Relaxed surfaces of CsCu2Br3 (Cmcm)

Miller indices refer to the conventional cell with roughly a = 9.8 Å, b = 12.2 Å, c = 5.7 Å. A slab's termination, or an adsorbate's site, needn't be the most stable one. Unless it was free, the lattice is the bulk crystal's, which may come from another functional.

A (131) slab (24 Br, 8 Cs and 16 Cu atoms), relaxed in r2SCAN+rVV10 with the first 20 atoms held:
48
Lattice="9.6486 0 0 -1.3158 11.0601 0 0 0 28.0865" pbc="T T F"
Cs 6.837 4.53 11.7
Cu 1.066 2.727 12.05
Br 3.576 2.656 12.021
Br 7.903 7.958 12.091
Cu 2.343 0.652 12.898
Br 9.482 0.724 12.927
Br 3.838 6.481 12.857
Cs 4.904 9.909 13.248
Br 0.334 4.577 13.473
Cu 2.77 4.417 13.619
Cu 4.047 2.341 14.467
Br 6.483 2.181 14.614
Cs 0.597 7.91 14.839
Br 2.979 0.277 15.23
Br 6.984 6.035 15.16
Cu 4.475 6.106 15.189
Cu 5.751 4.031 16.037
Br 7.247 9.86 15.995
Br 3.242 4.103 16.065
Cs -0.02 2.228 16.386
Br 8.244 6.686 8.11
Cu 6.149 5.943 8.501
Br -1.089 10.643 8.531
Cs 3.445 1.209 8.768
Br 4.325 4.671 8.774
Br 4.804 8.593 9.493
Cu 6.44 10.327 9.624
Br 0.424 3.219 9.715
Cu 7.102 7.932 9.809
Cs 1.576 6.503 10.18
Br 6.631 1.245 10.38
Cu 9.158 1.138 10.556
Cu -0.941 9.761 10.739
Br 1.512 9.852 11.419
Br 3.989 7.967 16.668
Cu 6.443 8.057 17.347
Cu 7.308 5.62 17.53
Br 0.186 5.513 17.707
Cs 5.241 0.255 17.906
Cu 8.048 9.886 18.277
Br 6.394 3.539 18.372
Cu 8.71 7.491 18.462
Br 0.697 9.225 18.593
Br 2.493 2.088 19.312
Cs 3.372 5.549 19.318
Cu 0.668 0.816 19.586
Br 6.59 7.176 19.555
Br 8.222 0.072 19.976

A (010) slab (12 Br, 4 Cs and 8 Cu atoms), relaxed in r2SCAN+rVV10:
24
Lattice="5.7349 0 0 0 9.5482 0 0 0 26.603" pbc="T T F"
Cs 4.301 0 8.595
Br 1.434 2.039 8.731
Br 4.301 4.774 8.684
Br 1.434 7.51 8.731
Cu 0.138 3.502 10.183
Cu 2.73 3.502 10.183
Cu 0.138 6.047 10.183
Cu 2.73 6.047 10.183
Br 4.301 2.162 11.582
Br 4.301 7.387 11.582
Br 1.434 4.774 11.92
Cs 1.434 0 12.319
Cs 4.301 4.774 14.284
Br 4.301 0 14.683
Br 1.434 2.613 15.021
Br 1.434 6.936 15.021
Cu 3.005 1.272 16.42
Cu 5.597 1.272 16.42
Cu 3.005 8.276 16.42
Cu 5.597 8.276 16.42
Br 1.434 0 17.919
Br 4.301 2.735 17.872
Br 4.301 6.813 17.872
Cs 1.434 4.774 18.008

A (221) slab (24 Br, 8 Cs and 16 Cu atoms), relaxed in r2SCAN+rVV10 with the first 24 atoms held:
48
Lattice="7.7593 0 0 1.8845 13.7189 0 0 0 27.5197" pbc="T T F"
Cu 6.966 2.955 11.336
Cu 2.678 13.161 11.464
Br 4.996 4.273 11.942
Cs 6.44 11.149 11.917
Br 1.267 4.139 12.146
Br 7.234 7.629 12.055
Br 6.492 0.656 12.227
Br 2.41 10.885 12.319
Br 2.764 0.522 12.431
Cs 3.203 7.365 12.456
Cu 6.966 5.353 12.91
Cu 0.794 1.839 13.037
Cu 6.966 7.75 14.483
Cu 0.794 4.237 14.61
Cs 4.556 2.224 15.064
Br 4.996 9.067 15.088
Br 7.234 12.423 15.201
Br 1.267 8.933 15.293
Br 6.492 5.451 15.373
Br 0.526 1.961 15.465
Br 2.764 5.316 15.578
Cs 3.203 12.16 15.603
Cu 6.966 10.147 16.056
Cu 8.553 6.634 16.183
Cs 6.605 6.446 8.838
Br 8.418 9.722 8.752
Br 7.183 2.931 8.869
Br 3.138 13.173 8.92
Br 6.774 13.272 8.88
Br 2.652 6.187 8.971
Cu 2.673 8.55 8.999
Cu 8.794 12.043 8.988
Br 4.804 9.56 9.174
Cs 3.138 2.605 9.374
Cu 6.871 0.709 9.78
Cu 3.003 10.891 10.015
Cu 6.641 12.417 17.504
Cu 8.648 8.88 17.739
Cs 4.621 6.984 18.146
Br 2.955 0.029 18.346
Cu 5.086 1.039 18.521
Br 5.108 3.402 18.549
Cu 8.609 11.265 18.532
Br 2.87 10.036 18.639
Br 6.506 10.135 18.6
Cs 1.154 3.143 18.681
Br 8.335 6.658 18.651
Br 8.985 13.586 18.768

A (110) slab (12 Br, 4 Cs and 8 Cu atoms), relaxed in r2SCAN+rVV10:
24
Lattice="5.7349 0 0 0 7.7593 0 0 0 29.868" pbc="T T F"
Br 1.434 0.479 8.184
Cs 1.434 4.523 8.947
Cu 2.992 0.728 10.013
Cu 5.61 0.728 10.013
Br 4.301 2.79 10.016
Br 4.301 6.405 10.288
Br 1.434 1.382 12.031
Cu 0.137 7.081 12.209
Cu 2.73 7.081 12.209
Br 1.434 5.02 12.542
Cs 4.301 3.186 13.722
Br 4.301 7.288 14.085
Br 1.434 2.356 15.783
Cs 1.434 6.458 16.146
Br 4.301 4.624 17.326
Cu 3.005 2.563 17.659
Cu 5.597 2.563 17.659
Br 4.301 0.503 17.837
Br 1.434 3.239 19.58
Cu 0.125 1.156 19.855
Cu 2.743 1.156 19.855
Br 1.434 6.854 19.852
Cs 4.301 5.121 20.921
Br 4.301 1.405 21.684

A (201) slab (18 Br, 6 Cs and 12 Cu atoms), relaxed in r2SCAN+rVV10 with the first 12 atoms held:
36
Lattice="9.6486 0 0 1.8932 9.461 0 0 0 25.9922" pbc="T T F"
Br 8.467 8.776 11.859
Cu 10.903 8.938 12.005
Br 9.482 1.942 12.079
Cs 5.321 7.017 12.079
Cu 2.343 1.92 12.153
Br 2.979 4.278 12.298
Br 8.563 5.183 13.694
Cu 9.199 7.541 13.839
Cs 6.22 2.444 13.913
Br 2.06 7.519 13.913
Cu 0.638 0.523 13.987
Br 3.075 0.685 14.133
Br 9.715 2.084 8.108
Br 3.182 4.385 8.198
Cs 6.741 0.143 8.441
Br 6.667 6.677 8.684
Cu 2.25 2.359 9.008
Cu 5.321 4.798 9.055
Br 2.24 7.867 10
Cu 0.616 0.771 10.074
Br 3.454 0.688 10.183
Cs 9.586 5.16 10.201
Br 6.488 3.174 10.406
Cu 4.076 3.128 10.531
Cu 7.466 6.333 15.461
Br 5.054 6.287 15.586
Cs 1.956 4.301 15.791
Br 8.088 8.773 15.81
Cu 10.926 8.69 15.918
Br 9.302 1.594 15.992
Cu 6.221 4.663 16.937
Cu 9.291 7.102 16.984
Br 4.875 2.784 17.308
Cs 4.801 9.318 17.551
Br 8.359 5.076 17.794
Br 1.827 7.377 17.884

A (111) slab (18 Br, 6 Cs and 12 Cu atoms), relaxed in r2SCAN+rVV10 with the first 12 atoms held:
36
Lattice="7.7593 0 0 1.8845 9.4627 0 0 0 29.2795" pbc="T T F"
Br 4.996 0.112 12.752
Br 3.152 9.381 12.9
Cu 2.678 6.916 12.975
Cu 6.966 0.809 14.023
Br 7.234 3.24 13.974
Cs 3.203 2.858 14.265
Cs 6.44 6.605 15.015
Br 2.41 6.223 15.306
Cu 2.678 8.654 15.256
Cu 6.966 2.547 16.304
Br 6.492 0.082 16.38
Br 4.648 9.35 16.528
Br 3.053 6.184 8.123
Br 6.878 5.787 8.265
Cu 8.608 7.117 8.988
Cu 2.614 4.276 9.216
Br 9.081 9.401 9.327
Cs 5.267 8.624 9.658
Br 2.401 2.485 10.504
Cs 6.405 3.12 10.524
Cu 2.545 6.297 10.598
Cu 8.788 8.29 11.43
Br 4.575 5.835 11.913
Br 8.301 6.009 11.986
Br 1.343 3.454 17.293
Br 5.069 3.628 17.366
Cu 0.856 1.173 17.85
Cu 7.098 3.166 18.682
Cs 3.239 6.343 18.756
Br 7.243 6.978 18.775
Cs 4.377 0.839 19.621
Br 0.563 0.062 19.953
Cu 7.03 5.187 20.063
Cu 1.035 2.346 20.291
Br 2.766 3.676 21.014
Br 6.591 3.279 21.157

A (311) slab (24 Br, 8 Cs and 16 Cu atoms), relaxed in r2SCAN+rVV10 with the first 18 atoms held:
48
Lattice="9.6486 0 0 -5.3018 12.7926 0 0 0 27.0919" pbc="T T F"
Br 8.374 2.433 11.631
Cu -1.255 8.847 11.932
Br 5.884 8.805 11.867
Cu 9.01 0.217 12.446
Br 1.871 0.259 12.511
Br -0.618 6.63 12.748
Cs 1.724 3.943 13.323
Cu -2.959 10.711 13.289
Br -0.523 10.598 13.475
Br 4.87 2.194 13.617
Cu 7.306 2.081 13.803
Cs 2.623 8.85 13.769
Br 4.965 6.163 14.344
Br 2.475 12.534 14.581
Cu -4.664 12.576 14.646
Cu 5.602 3.946 15.16
Br -1.537 3.988 15.225
Br -4.027 10.359 15.461
Br 6.229 7.354 8.194
Cs 0.292 1.482 8.69
Br -0.283 5.238 8.875
Br -2.858 11.546 8.864
Cu -1.291 7.576 9.122
Cu -3.066 9.278 9.537
Cu 1.877 4.989 9.797
Br 0.146 9.278 9.834
Br 3.181 3.029 9.873
Cu 0.567 6.944 10.689
Cs 5.191 0.085 10.771
Br 3.139 11.354 10.763
Br 2.985 6.824 10.853
Cu -4.086 11.12 10.941
Cs 6.075 5.112 11.071
Cs -1.728 7.681 16.02
Cu 8.433 1.673 16.151
Br 1.362 5.969 16.238
Br 1.208 1.438 16.329
Cs -0.844 12.707 16.321
Cu 3.779 5.848 16.403
Br 1.166 9.763 17.219
Br 4.201 3.514 17.257
Cu 2.47 7.804 17.294
Cu 7.413 3.514 17.555
Cu 5.637 5.216 17.97
Br 7.205 1.246 18.228
Br 4.63 7.555 18.217
Cs 4.054 11.311 18.402
Br -1.882 5.438 18.898
